Relaxed point defects in P6As (P2)

Each is one defect in a periodic cell, named by the atoms that it adds and removes. Nearby atoms may have rearranged, and its site needn't be the most stable one. Unless it was free, the lattice is the bulk crystal's, which may come from another functional.

One As vacancy (As11P72, charge +1), loosely relaxed in r2SCAN+rVV10:
83
Lattice="9.2675 -9.174 -0.0075 -9.2675 -9.174 0.0075 -8.602 0 -12.2102" pbc="T T T"
As -0.456 -10.299 -10.961
P -12.281 -12.414 -10.802
As -9.992 -10.072 -10.781
P -7.268 -17.022 -10.674
P -7.662 -7.734 -10.61
P -5.389 -5.443 -10.612
P -3.036 -12.139 -10.455
P -5.126 -14.62 -10.448
P -0.153 -8.086 -10.317
P -7.264 -14.898 -10.097
P -12.196 -10.343 -10.139
P -2.612 -10.046 -10.083
P -5.082 -3.33 -10.123
P -9.783 -7.888 -10.033
P -7.482 -5.63 -10.033
P -4.899 -12.671 -9.352
P -11.082 -13.618 -9.27
P -8.523 -2.259 -9.11
P -6.2 -18.081 -8.972
P -1.806 -13.325 -8.971
P -8.794 -11.269 -9.047
P -6.518 -8.886 -9.032
P -4.261 -6.606 -8.996
P -4.088 -15.742 -8.725
P -0.178 -8.502 -8.138
P -7.232 -14.912 -7.886
P -9.773 -8.3 -7.873
P -3.654 -13.755 -7.788
P -10.37 -12.144 -7.806
As -12.195 -10.633 -7.8
P 1.511 -9.875 -7.783
As -2.138 -9.847 -7.759
P -7.212 -5.64 -7.847
P -3.289 -5.083 -7.776
As -4.743 -3.231 -7.79
P -0.833 -11.867 -7.668
P -8.075 -9.699 -7.704
P -5.817 -7.325 -7.627
P -5.747 -16.491 -7.494
P 0.019 -6.44 -7.299
P -9.21 -6.286 -7.197
P 0.409 -6.335 -5.148
P -8.795 -6.232 -5.058
P -2.914 -16.481 -4.704
P -9.873 -9.639 -4.658
P -5.385 -14.2 -4.586
P -7.531 -12.034 -4.58
P -0.605 -9.671 -4.476
P -2.969 -7.395 -4.491
P -1.584 -5.684 -4.473
P -1.538 -14.795 -4.424
As -3.903 -12.361 -4.416
P 1.76 -12.066 -4.364
As -5.7 -10.547 -4.389
P 1.099 -8.287 -4.416
P -8.189 -8.239 -4.413
As 3.597 -10.579 -4.295
P -5.374 -5.064 -4.341
As -3.893 -3.218 -4.302
P -4.515 -15.797 -3.37
P -9.165 -11.245 -3.361
P -2.196 -18.069 -3.339
P -6.938 -13.595 -3.165
P 0.162 -11.22 -3.138
P -2.111 -8.864 -3.081
P -4.452 -6.6 -3.083
P 2.391 -13.57 -2.897
P 1.194 -7.818 -2.257
P -1.168 -5.539 -2.309
P -1.312 -14.818 -2.233
P -8.223 -7.905 -2.24
P -3.713 -12.572 -2.078
P -5.822 -10.398 -2.041
P 3.55 -10.326 -1.956
P -3.599 -3.319 -1.967
P -1.086 -16.939 -1.717
P -3.418 -14.704 -1.683
P -0.902 -7.606 -1.63
P -3.212 -5.424 -1.552
P -5.817 -12.504 -1.489
As -8.055 -10.105 -1.535
As 1.33 -9.976 -1.415
P 3.582 -12.41 -1.302

One As vacancy (As11P72, charge -1), relaxed in r2SCAN+rVV10:
83
Lattice="9.2675 -9.174 -0.0075 -9.2675 -9.174 0.0075 -8.602 0 -12.2102" pbc="T T T"
P -3.118 -12.213 -10.896
P -12.204 -12.422 -10.755
As -9.955 -10.045 -10.736
P -5.283 -14.76 -10.577
P -7.638 -7.713 -10.575
P -5.303 -5.479 -10.594
P -7.339 -17.328 -10.406
P -3.076 -10.158 -10.332
P -5.151 -12.587 -10.153
P -12.175 -10.332 -10.148
P -5.029 -3.354 -10.148
P -7.37 -15.151 -10.033
P -9.766 -7.845 -10.021
P -7.397 -5.608 -10.01
P -0.224 -8.692 -9.867
P -1.774 -13.358 -9.424
P -11.037 -13.582 -9.165
P 0.435 -10.784 -9.203
P -6.526 -8.887 -8.988
P -4.165 -6.623 -8.964
P -4.081 -15.76 -8.905
P -8.818 -11.208 -8.935
P -6.203 -18.168 -8.666
As -3.124 -10.427 -8.055
P -1.151 -11.812 -7.998
P -7.117 -14.876 -7.873
As -4.749 -12.368 -7.852
P -3.134 -14.086 -7.838
As -12.248 -10.57 -7.806
P -9.775 -8.186 -7.848
P -7.113 -5.63 -7.829
As -4.758 -3.208 -7.808
P -10.414 -12.059 -7.709
P -0.273 -8.451 -7.658
P -3.284 -5.056 -7.72
P -8.102 -9.607 -7.632
P -5.747 -7.34 -7.617
P -5.606 -16.424 -7.449
P 1.436 -9.843 -7.434
P 0.176 -6.369 -7.209
P -9.138 -6.182 -7.199
P -8.768 -6.197 -5.052
P 0.524 -6.247 -5.066
P -2.877 -16.474 -4.622
P -9.83 -9.606 -4.589
P -2.865 -7.33 -4.587
P -5.345 -14.198 -4.508
P -7.484 -12.021 -4.52
P 1.777 -12.049 -4.464
P -0.555 -9.653 -4.527
P -5.343 -5.055 -4.466
P -1.503 -14.775 -4.398
As -3.863 -12.354 -4.414
As 3.616 -10.564 -4.355
As -5.653 -10.534 -4.386
P -8.148 -8.198 -4.377
P 1.13 -8.237 -4.353
P -1.479 -5.631 -4.41
As -3.866 -3.209 -4.382
P -4.453 -15.766 -3.27
P -9.105 -11.209 -3.297
P -2.127 -18.03 -3.242
P 0.187 -11.224 -3.206
P -2.108 -8.863 -3.184
P -4.422 -6.601 -3.222
P -6.871 -13.554 -3.072
P 2.413 -13.575 -3.023
P -1.229 -14.784 -2.213
P -8.161 -7.862 -2.2
P 1.15 -7.862 -2.185
P -1.191 -5.59 -2.229
P -3.623 -12.516 -2.074
P 3.543 -10.356 -2.008
P -5.768 -10.343 -2.036
P -3.6 -3.341 -2.043
P -1.009 -16.888 -1.629
P -3.322 -14.637 -1.63
P -0.967 -7.684 -1.617
P -3.273 -5.459 -1.603
As -8.001 -10.06 -1.475
P 3.571 -12.455 -1.413
P -5.717 -12.437 -1.449
As 1.327 -10.047 -1.422

One As vacancy (As11P72, charge -3), loosely relaxed in r2SCAN+rVV10:
83
Lattice="9.2675 -9.174 -0.0075 -9.2675 -9.174 0.0075 -8.602 0 -12.2102" pbc="T T T"
P -12.265 -12.409 -10.741
As -9.993 -10.033 -10.692
P -7.549 -17.048 -10.603
P -5.152 -14.669 -10.559
P -2.845 -12.178 -10.641
P -7.705 -7.68 -10.555
P -5.395 -5.432 -10.576
P -12.227 -10.313 -10.152
P -0.383 -8.192 -10.187
P -7.271 -14.931 -10.098
P -5.097 -3.307 -10.133
P -4.911 -12.54 -10.022
P -9.818 -7.836 -9.968
P -7.483 -5.573 -9.966
P -2.855 -10.179 -9.866
P -11.074 -13.572 -9.17
P -1.679 -13.551 -9.171
P -6.411 -18.155 -8.96
P -6.547 -8.889 -9.023
P -4.218 -6.603 -8.996
P -4.09 -15.865 -8.941
P 0.663 -11.443 -8.912
P -8.835 -11.233 -8.94
P -0.425 -8.422 -8.042
P -7.12 -14.873 -7.911
As -12.298 -10.55 -7.814
P -9.783 -8.214 -7.794
P -7.148 -5.628 -7.789
As -4.821 -3.184 -7.797
P -3.151 -14.316 -7.714
As -4.652 -12.509 -7.691
P -10.459 -12.042 -7.717
As -2.924 -10.657 -7.663
P -3.334 -5.042 -7.741
P -5.709 -16.556 -7.616
P -0.912 -12.203 -7.631
P 1.303 -9.805 -7.632
P -8.1 -9.63 -7.649
P -5.778 -7.349 -7.637
P 0.134 -6.414 -7.384
P -9.159 -6.204 -7.143
P 0.529 -6.239 -5.221
P -8.773 -6.184 -5.005
P -0.507 -9.602 -4.661
P -2.863 -7.304 -4.665
P -2.878 -16.458 -4.608
P -9.824 -9.587 -4.567
P -5.358 -14.205 -4.51
P -7.494 -11.998 -4.511
P 1.825 -12.025 -4.525
P -1.458 -5.623 -4.514
P -5.321 -5.016 -4.482
P -1.514 -14.753 -4.359
As -3.87 -12.366 -4.37
As 3.64 -10.522 -4.396
P 1.169 -8.192 -4.443
As -3.843 -3.171 -4.393
As -5.65 -10.531 -4.328
P -8.147 -8.18 -4.324
P -4.468 -15.768 -3.262
P -9.111 -11.196 -3.276
P 0.196 -11.191 -3.33
P -2.076 -8.85 -3.294
P -4.392 -6.572 -3.262
P -2.126 -18.015 -3.224
P -6.903 -13.561 -3.086
P 2.444 -13.525 -3.036
P 1.152 -7.841 -2.27
P -1.164 -5.569 -2.33
P -1.255 -14.783 -2.172
P -8.168 -7.852 -2.143
P -3.568 -3.305 -2.051
P -3.667 -12.534 -2.03
P -5.793 -10.36 -1.978
P 3.555 -10.314 -2.044
P -0.963 -7.664 -1.709
P -3.23 -5.429 -1.652
P -1.027 -16.894 -1.59
P -3.354 -14.655 -1.601
As 1.318 -10.029 -1.52
P -5.774 -12.468 -1.431
P 3.608 -12.403 -1.416
As -8.032 -10.061 -1.427

One P vacancy (As12P71, charge +1), loosely relaxed in r2SCAN+rVV10:
83
Lattice="9.2675 -9.174 -0.0075 -9.2675 -9.174 0.0075 -8.602 0 -12.2102" pbc="T T T"
P -12.18 -12.406 -10.802
As -9.908 -10.049 -10.81
P -7.617 -17.02 -10.691
As -0.588 -10.524 -10.726
P -5.227 -14.521 -10.627
P -7.569 -7.713 -10.607
P -5.276 -5.451 -10.618
P -12.113 -10.328 -10.158
P -7.392 -14.837 -10.123
P -0.512 -8.169 -10.112
P -9.701 -7.859 -10.079
P -4.99 -3.333 -10.147
P -5.026 -12.359 -9.96
P -7.37 -5.604 -10.046
P -2.786 -11.783 -9.797
P -10.995 -13.582 -9.239
P -6.477 -18.127 -9.096
P -4.156 -15.788 -9.074
P -8.771 -11.186 -8.989
P -6.473 -8.849 -8.978
P -4.161 -6.607 -8.984
P -1.655 -13.573 -8.937
P 0.511 -11.37 -8.805
P -7.136 -14.892 -7.944
P -0.455 -8.379 -7.922
P -9.744 -8.191 -7.907
P -7.104 -5.588 -7.856
P -10.342 -12.089 -7.762
As -12.166 -10.584 -7.816
P -3.215 -5.057 -7.766
As -4.686 -3.209 -7.811
P -5.722 -16.563 -7.727
P -3.262 -14.389 -7.658
As -3.011 -10.757 -7.709
P 1.289 -9.684 -7.656
P -8.064 -9.604 -7.656
As -4.767 -12.556 -7.624
P -5.729 -7.286 -7.606
P -1.037 -12.111 -7.371
P 0.124 -6.343 -7.307
P -9.112 -6.199 -7.223
P 0.497 -6.289 -5.158
P -8.792 -6.187 -5.063
P -2.926 -16.48 -4.663
P -7.537 -12.024 -4.555
P -9.874 -9.602 -4.643
P -2.89 -7.349 -4.57
P -5.395 -14.198 -4.534
P -0.561 -9.664 -4.538
P -1.495 -5.648 -4.477
P -1.545 -14.78 -4.438
As -3.927 -12.349 -4.399
P 1.815 -12.036 -4.425
As -5.711 -10.529 -4.396
As 3.648 -10.542 -4.35
P 1.138 -8.263 -4.434
P -8.184 -8.203 -4.418
P -5.308 -5.02 -4.407
As -3.826 -3.177 -4.344
P -2.171 -18.034 -3.291
P -4.497 -15.771 -3.308
P -9.158 -11.202 -3.34
P 0.205 -11.212 -3.197
P -2.092 -8.86 -3.168
P -4.407 -6.588 -3.178
P -6.937 -13.565 -3.112
P 2.444 -13.553 -2.97
P -1.278 -14.773 -2.252
P 1.191 -7.836 -2.271
P -1.145 -5.563 -2.299
P -8.201 -7.864 -2.242
P -3.685 -12.523 -2.065
P -5.825 -10.356 -2.049
P 3.57 -10.312 -2.007
P -3.56 -3.319 -2.002
P -1.055 -16.883 -1.688
P -3.371 -14.648 -1.663
P -0.91 -7.646 -1.658
P -3.207 -5.434 -1.6
P -5.79 -12.455 -1.471
As -8.057 -10.06 -1.512
P 3.623 -12.395 -1.369
As 1.349 -9.995 -1.442

One P vacancy (As12P71, charge -1), loosely relaxed in r2SCAN+rVV10:
83
Lattice="9.2675 -9.174 -0.0075 -9.2675 -9.174 0.0075 -8.602 0 -12.2102" pbc="T T T"
P -7.338 -7.945 -10.765
P -2.855 -12.494 -10.734
P -12.263 -12.312 -10.67
As -0.624 -10.08 -10.715
P -7.611 -16.887 -10.556
P -5.273 -14.678 -10.551
As -9.954 -10.062 -10.645
P -5.27 -5.386 -10.521
P -9.482 -7.837 -10.265
P -7.392 -5.8 -10.303
P -4.953 -12.556 -10.128
P -2.843 -10.393 -10.148
P -12.215 -10.195 -10.145
P -5.115 -3.234 -10.137
P -7.375 -14.783 -9.974
P -0.469 -7.872 -10.004
P -1.71 -13.618 -9.079
P -6.496 -18.038 -8.962
P -11.152 -13.395 -8.979
P -4.15 -15.794 -8.898
P 0.509 -11.242 -8.915
P -6.4 -8.914 -8.884
P -4.327 -6.421 -8.755
P -8.915 -11.036 -8.721
P -7.772 -5.913 -8.086
P -9.376 -7.535 -8.047
P -7.108 -14.797 -7.791
As -4.726 -12.384 -7.789
As -2.932 -10.586 -7.805
As -12.404 -10.35 -7.8
P -0.472 -8.224 -7.835
As -4.942 -2.985 -7.795
P -3.254 -14.231 -7.656
P -1.09 -12.066 -7.666
P -5.742 -16.502 -7.561
P 1.213 -9.63 -7.62
P -8.122 -9.346 -7.588
P -6.005 -7.193 -7.569
P -3.461 -4.809 -7.567
P -10.577 -11.823 -7.541
P 0.148 -6.223 -7.163
P -8.591 -6.356 -5.167
P 0.538 -6.25 -5.023
P -2.718 -16.481 -4.654
P -2.85 -7.308 -4.698
P -0.56 -9.667 -4.638
P -9.678 -9.64 -4.563
P -5.347 -5.033 -4.558
P -5.216 -14.214 -4.509
P -7.402 -12.061 -4.482
P 1.757 -12.089 -4.543
P -1.246 -14.854 -4.445
As -3.768 -12.354 -4.39
P 1.126 -8.268 -4.383
P -1.471 -5.624 -4.396
As -3.875 -3.192 -4.351
As 3.582 -10.583 -4.339
As -5.597 -10.544 -4.336
P -8.022 -8.227 -4.275
P -4.454 -6.633 -3.362
P -2.039 -18.073 -3.275
P -4.3 -15.786 -3.299
P -9.039 -11.279 -3.26
P 0.127 -11.278 -3.334
P -2.151 -8.9 -3.33
P 2.357 -13.655 -3.12
P -6.749 -13.605 -3.064
P -1.09 -14.826 -2.241
P 1.081 -7.938 -2.21
P -1.254 -5.667 -2.206
P -3.5 -12.536 -2.067
P -8.088 -7.962 -2.103
P -5.695 -10.389 -1.981
P 3.468 -10.415 -1.995
P -3.665 -3.407 -2.021
P -3.178 -14.657 -1.651
P -1.051 -7.789 -1.691
P -3.363 -5.545 -1.666
P -0.957 -16.933 -1.63
P 3.492 -12.528 -1.461
As 1.222 -10.146 -1.503
P -5.593 -12.492 -1.437
As -7.927 -10.168 -1.407

One P vacancy (As12P71, charge -3), relaxed in r2SCAN+rVV10:
83
Lattice="9.2675 -9.174 -0.0075 -9.2675 -9.174 0.0075 -8.602 0 -12.2102" pbc="T T T"
As -9.813 -10.207 -10.863
P -12.161 -12.484 -10.801
P -2.84 -12.531 -10.722
As -0.619 -10.118 -10.711
P -5.193 -5.575 -10.737
P -7.584 -7.787 -10.614
P -7.595 -16.929 -10.539
P -5.273 -14.696 -10.546
P -12.04 -10.389 -10.241
P -2.841 -10.426 -10.154
P -4.983 -3.457 -10.188
P -4.945 -12.573 -10.129
P -9.726 -7.974 -10.077
P -7.321 -5.644 -10.128
P -7.376 -14.817 -9.982
P -0.46 -7.91 -10.011
P -10.994 -13.614 -9.213
P -1.681 -13.663 -9.076
P -4.167 -6.688 -9.061
P -8.7 -11.261 -9.026
P -6.477 -18.083 -8.942
P -4.146 -15.824 -8.902
P 0.511 -11.266 -8.901
P -6.543 -8.838 -8.933
P -9.853 -8.168 -7.954
P -7.228 -5.502 -7.995
As -12.084 -10.523 -7.912
As -4.762 -3.333 -7.877
P -7.113 -14.826 -7.796
As -4.717 -12.411 -7.791
P -10.331 -12.062 -7.805
As -2.937 -10.608 -7.809
P -0.471 -8.247 -7.836
P -3.266 -5.129 -7.811
P -3.24 -14.263 -7.66
P -1.094 -12.096 -7.664
P -8.225 -9.551 -7.682
P -5.864 -7.134 -7.672
P -5.737 -16.523 -7.562
P 1.211 -9.651 -7.609
P 0.136 -6.241 -7.184
P -8.741 -6.142 -5.086
P 0.49 -6.24 -5.042
P -2.801 -16.356 -4.576
P -0.569 -9.647 -4.551
P -9.745 -9.498 -4.569
P -2.898 -7.334 -4.62
P -5.329 -14.173 -4.458
P 1.711 -12.099 -4.478
P -7.478 -11.976 -4.485
P -5.433 -5.094 -4.492
As -3.935 -3.252 -4.458
As 3.562 -10.616 -4.437
P 1.112 -8.232 -4.36
P -1.519 -5.633 -4.413
P -1.36 -14.72 -4.258
As -3.852 -12.333 -4.342
As -5.656 -10.489 -4.333
P -8.128 -8.034 -4.254
P -2.117 -17.997 -3.258
P -9.113 -11.153 -3.288
P -4.468 -6.626 -3.259
P -4.424 -15.742 -3.233
P 0.153 -11.218 -3.219
P -2.135 -8.868 -3.218
P 2.342 -13.618 -3.016
P -6.866 -13.514 -3.04
P 1.115 -7.857 -2.19
P -1.236 -5.614 -2.231
P -1.255 -14.781 -2.065
P 3.536 -10.336 -2.093
P -8.193 -7.866 -2.073
P -3.617 -3.352 -2.116
P -3.618 -12.503 -2.004
P -5.772 -10.312 -1.988
P -1.065 -16.912 -1.562
P -1.011 -7.711 -1.627
P -3.328 -5.466 -1.647
P -3.36 -14.631 -1.541
P 3.575 -12.419 -1.463
P -5.719 -12.406 -1.407
As -8.002 -10.079 -1.419
As 1.331 -10.044 -1.448

One interstitial As atom (As13P72, charge +1), relaxed in r2SCAN+rVV10:
85
Lattice="9.2675 -9.174 -0.0075 -9.2675 -9.174 0.0075 -8.602 0 -12.2102" pbc="T T T"
As -6 -2.454 -11.609
P -11.797 -12.689 -10.821
P -2.937 -12.408 -10.799
As -9.712 -10.246 -10.729
As -0.65 -10.048 -10.746
P -7.606 -16.881 -10.566
P -5.313 -14.626 -10.603
P -5.114 -5.906 -10.64
P -7.485 -7.93 -10.548
P -11.98 -10.555 -10.369
P -4.645 -3.783 -10.354
P -5.007 -12.516 -10.112
P -2.868 -10.335 -10.141
P -9.631 -8.025 -10.061
P -7.236 -5.8 -10.092
P -7.385 -14.786 -9.955
P -0.451 -7.87 -9.982
P -10.978 -4.424 -9.273
P -6.457 -18.071 -9.01
P -4.143 -15.816 -9.034
P -10.886 -13.71 -9.011
P 0.543 -11.245 -9.003
P -6.427 -9.011 -8.857
P -8.71 -11.334 -8.81
P -4.069 -6.793 -8.823
As -12.241 -10.62 -8.034
As -4.77 -3.239 -8.05
P -9.721 -8.287 -7.876
P -7.066 -5.698 -7.88
P -7.052 -14.839 -7.774
P -3.179 -14.289 -7.8
As -4.653 -12.438 -7.779
P -1.046 -12.126 -7.785
As -2.874 -10.632 -7.802
P -0.424 -8.264 -7.812
P 1.261 -9.677 -7.661
P -3.309 -5.058 -7.697
P -5.668 -16.54 -7.627
P -10.405 -12.07 -7.64
P -8.053 -9.688 -7.539
P -5.722 -7.4 -7.516
P -9.121 -6.248 -7.303
P 0.217 -6.273 -7.124
P -8.854 -6.123 -5.144
P 0.547 -6.232 -4.979
P -2.99 -16.371 -4.572
P -0.552 -9.612 -4.585
P -2.861 -7.297 -4.635
P -1.598 -14.666 -4.485
P 1.78 -12.008 -4.528
As -5.834 -10.487 -4.485
P -9.941 -9.5 -4.524
P -5.36 -5.019 -4.529
P -5.464 -14.08 -4.373
P -7.678 -11.998 -4.392
As 3.609 -10.52 -4.374
P -8.239 -8.091 -4.403
P -1.473 -5.611 -4.372
As -3.877 -3.178 -4.411
As -3.986 -12.237 -4.317
P 1.138 -8.229 -4.317
P 0.155 -11.22 -3.296
P -2.141 -8.868 -3.256
P -4.455 -6.588 -3.303
P -2.197 -17.873 -3.156
P -4.509 -15.633 -3.167
P -9.212 -11.043 -3.155
P 2.388 -13.55 -3.095
P -6.966 -13.445 -2.896
P -1.261 -14.571 -2.295
P -8.197 -7.62 -2.256
P -5.793 -10.028 -2.194
P -1.244 -5.624 -2.184
P 1.09 -7.892 -2.146
P -3.629 -3.347 -2.076
P -3.617 -12.319 -1.979
P 3.51 -10.344 -2.022
P -1.031 -16.649 -1.638
P -3.329 -14.471 -1.609
P -1.043 -7.739 -1.624
P -3.347 -5.472 -1.64
P 3.546 -12.445 -1.461
P -5.752 -12.08 -1.468
As 1.28 -10.098 -1.466
As -8.003 -9.783 -1.5

One interstitial As atom (As13P72, charge +3), loosely relaxed in r2SCAN+rVV10:
85
Lattice="9.2675 -9.174 -0.0075 -9.2675 -9.174 0.0075 -8.602 0 -12.2102" pbc="T T T"
P -12.321 -12.625 -10.779
P -2.794 -12.569 -10.778
As -10.131 -10.276 -10.747
As -0.5 -10.2 -10.713
P -5.367 -5.77 -10.749
P -5.165 -14.794 -10.554
P -7.783 -7.971 -10.641
P -7.457 -17.045 -10.506
P -5.162 -3.642 -10.267
P -12.354 -10.536 -10.153
P -4.869 -12.673 -10.103
P -2.724 -10.488 -10.138
P -7.448 -5.872 -10.109
P -7.265 -14.924 -9.986
P -9.895 -8.087 -10.008
P -0.323 -8.006 -9.996
P -6.603 -9.25 -9.163
P -4.182 -6.944 -9.168
P -10.874 -4.558 -9.205
P -1.835 -4.623 -9.224
P -8.945 -11.494 -8.993
P -4.068 -15.937 -8.897
P 0.655 -11.341 -8.898
P -6.378 -18.16 -8.85
P -7.143 -6.176 -7.951
As -4.79 -3.604 -7.932
P -7.024 -14.871 -7.793
As -4.574 -12.526 -7.777
As -12.389 -10.809 -7.799
As -2.789 -10.736 -7.8
P -9.822 -8.54 -7.845
P -0.397 -8.32 -7.814
P -5.674 -7.796 -7.786
P -3.318 -5.434 -7.834
P -3.093 -14.367 -7.726
P -10.527 -12.293 -7.715
P -0.961 -12.235 -7.733
P -8.121 -9.937 -7.701
P 1.284 -9.732 -7.553
P -5.647 -16.566 -7.502
P -9.191 -6.507 -7.262
P 0.212 -6.29 -7.218
As -6.963 -4.283 -6.339
P -8.704 -6.162 -5.159
P 0.444 -6.082 -5.059
P -2.982 -7.114 -4.753
P -2.745 -16.317 -4.631
P -9.679 -9.434 -4.568
P -5.276 -14.077 -4.487
P -7.404 -11.905 -4.491
P -0.747 -9.433 -4.548
P -1.596 -5.422 -4.499
P -1.383 -14.582 -4.416
As -3.799 -12.232 -4.388
As -5.576 -10.421 -4.366
P -5.449 -4.569 -4.423
P 1.656 -11.675 -4.3
P -7.956 -8.064 -4.318
P 0.957 -8.065 -4.271
As -3.979 -2.728 -4.32
As 3.441 -10.122 -4.161
P -4.619 -6.398 -3.467
P -4.318 -15.621 -3.267
P -8.997 -11.04 -3.264
P -2.354 -8.643 -3.262
P -1.983 -17.85 -3.238
P -0.087 -11.015 -3.185
P -6.799 -13.437 -3.037
P 2.244 -13.289 -2.952
P -1.418 -5.393 -2.298
P -1.087 -14.592 -2.224
P -3.536 -12.365 -2.055
P -8.011 -7.686 -2.145
P 0.884 -7.673 -2.111
P -5.653 -10.203 -2.015
P -3.793 -3.123 -2.016
P 3.294 -10.106 -1.804
P -3.533 -5.298 -1.772
P -0.87 -16.691 -1.631
P -3.185 -14.482 -1.64
P -1.262 -7.488 -1.649
P -5.632 -12.304 -1.435
As -7.87 -9.897 -1.445
P 3.401 -12.227 -1.311
As 1.015 -9.864 -1.338

One interstitial As atom (As13P72, charge -1), loosely relaxed in r2SCAN+rVV10:
85
Lattice="9.2675 -9.174 -0.0075 -9.2675 -9.174 0.0075 -8.602 0 -12.2102" pbc="T T T"
As -1.042 -9.81 -11.205
P -12.183 -12.422 -10.765
P -2.911 -12.47 -10.74
As -9.952 -10.043 -10.722
As -8.591 -2.216 -10.722
P -7.645 -17.058 -10.557
P -5.276 -14.765 -10.594
P -7.617 -7.73 -10.583
P -5.283 -5.49 -10.62
P -3.055 -10.369 -10.166
P -12.183 -10.326 -10.172
P -5.012 -3.362 -10.174
P -5.02 -12.636 -10.148
P -7.38 -14.924 -10.043
P -9.745 -7.841 -10.027
P -0.517 -7.841 -10.03
P -7.371 -5.629 -10.017
P -11.012 -13.551 -9.159
P -1.745 -13.585 -9.126
P -6.504 -8.911 -8.998
P -4.144 -6.629 -8.987
P -4.172 -15.876 -8.941
P -8.815 -11.204 -8.922
P 2.713 -9.003 -8.945
P 0.697 -11.577 -8.47
P -7.135 -14.882 -7.851
P -0.526 -8.327 -7.879
P -9.751 -8.173 -7.85
As -4.774 -12.463 -7.811
As -12.279 -10.556 -7.832
As -3.019 -10.61 -7.82
P -7.063 -5.642 -7.834
As -4.773 -3.219 -7.831
P -3.282 -14.303 -7.709
P -10.43 -12.021 -7.698
P -3.271 -5.052 -7.742
P -5.757 -16.579 -7.594
P -1.226 -12.131 -7.551
P -8.087 -9.602 -7.633
P -5.713 -7.365 -7.634
P 1.187 -9.655 -7.497
P 0.124 -6.322 -7.23
P -9.093 -6.178 -7.207
P -8.764 -6.167 -5.065
P 0.524 -6.237 -5.092
P -2.882 -16.448 -4.607
P -9.838 -9.554 -4.574
P -0.557 -9.607 -4.554
P -2.864 -7.29 -4.608
P -1.509 -14.732 -4.451
P -5.355 -14.167 -4.501
P -7.498 -11.988 -4.518
P 1.784 -11.999 -4.486
P -5.332 -4.998 -4.487
As -3.878 -12.322 -4.403
As -5.666 -10.504 -4.38
As 3.611 -10.502 -4.361
P -8.139 -8.157 -4.39
P 1.137 -8.214 -4.352
P -1.469 -5.601 -4.422
As -3.861 -3.148 -4.386
P -4.44 -15.714 -3.25
P -9.099 -11.151 -3.283
P -2.107 -17.963 -3.198
P 0.175 -11.193 -3.243
P -2.119 -8.829 -3.206
P -4.42 -6.552 -3.248
P -6.883 -13.519 -3.067
P 2.42 -13.529 -3.046
P -1.204 -14.679 -2.274
P -8.119 -7.791 -2.222
P 1.127 -7.835 -2.186
P -1.188 -5.56 -2.237
P -3.636 -12.458 -2.067
P -3.593 -3.295 -2.052
P -5.769 -10.299 -2.03
P 3.532 -10.309 -2.01
P -0.958 -16.761 -1.647
P -3.287 -14.572 -1.637
P -0.991 -7.657 -1.624
P -3.274 -5.416 -1.626
As -7.993 -9.986 -1.474
P -5.733 -12.396 -1.442
P 3.581 -12.407 -1.428
As 1.307 -10.026 -1.444

One interstitial As atom (As13P72, charge -3), loosely relaxed in r2SCAN+rVV10:
85
Lattice="9.2675 -9.174 -0.0075 -9.2675 -9.174 0.0075 -8.602 0 -12.2102" pbc="T T T"
P -11.427 -12.839 -10.921
As -7.188 -2.383 -10.929
As -9.879 -10.253 -10.77
P -2.996 -12.47 -10.716
As -0.705 -10.146 -10.703
P -5.402 -5.451 -10.725
P -7.673 -7.848 -10.627
P -7.639 -16.995 -10.511
P -5.372 -14.694 -10.55
P -12.102 -10.8 -10.492
P -5.113 -12.555 -10.151
P -7.486 -5.724 -10.151
P -5.193 -3.288 -10.238
P -2.945 -10.374 -10.131
P -9.787 -8.001 -10.052
P -7.471 -14.868 -9.986
P -0.492 -7.974 -9.922
P -1.852 -13.549 -9.069
P -4.248 -6.55 -9.115
P -10.922 -13.68 -9.037
P 0.555 -11.364 -9.039
P -6.518 -8.942 -9.031
P -6.477 -18.111 -8.941
P -4.257 -15.777 -8.876
P -8.802 -11.324 -8.911
As -12.27 -10.613 -8.168
P -7.195 -5.654 -7.971
P -9.77 -8.305 -7.88
As -4.837 -3.143 -7.901
P -7.205 -14.798 -7.792
As -4.905 -12.352 -7.822
As -3.052 -10.601 -7.767
P -0.453 -8.384 -7.751
P -3.416 -5.024 -7.787
P -3.404 -14.164 -7.663
P -8.067 -9.687 -7.652
P -5.776 -7.313 -7.727
P -10.439 -12.046 -7.648
P -1.194 -12.005 -7.632
P 1.226 -9.792 -7.629
P -5.836 -16.494 -7.534
P -9.17 -6.288 -7.279
P 0.091 -6.276 -7.132
P -8.754 -6.213 -5.154
P 0.58 -6.205 -5.028
P -2.808 -7.269 -4.688
P -2.83 -16.457 -4.572
P 1.8 -12.009 -4.572
P -0.513 -9.617 -4.641
P -5.311 -5.02 -4.591
P -1.455 -14.746 -4.454
P -9.771 -9.593 -4.507
As -3.849 -3.175 -4.452
P -5.338 -14.165 -4.399
As -3.852 -12.321 -4.35
P -7.454 -12.012 -4.37
As 3.621 -10.518 -4.401
P -8.081 -8.17 -4.397
P 1.165 -8.229 -4.358
P -1.424 -5.586 -4.385
As -5.642 -10.504 -4.264
P -4.414 -6.587 -3.358
P 0.169 -11.242 -3.336
P -2.106 -8.857 -3.314
P -4.364 -15.711 -3.19
P -2.025 -17.953 -3.146
P 2.415 -13.567 -3.149
P -9.038 -11.145 -3.147
P -6.809 -13.513 -2.897
P -1.123 -14.667 -2.278
P -8.007 -7.734 -2.259
P 1.108 -7.92 -2.183
P -1.217 -5.634 -2.196
P -3.619 -3.356 -2.113
P -3.538 -12.441 -2.034
P 3.498 -10.365 -2.049
P -5.703 -10.283 -1.916
P -1.027 -7.755 -1.659
P -3.329 -5.48 -1.678
P -0.845 -16.745 -1.635
P -3.193 -14.563 -1.606
P 3.547 -12.475 -1.505
As 1.267 -10.134 -1.486
As -7.933 -9.918 -1.359
P -5.609 -12.381 -1.311
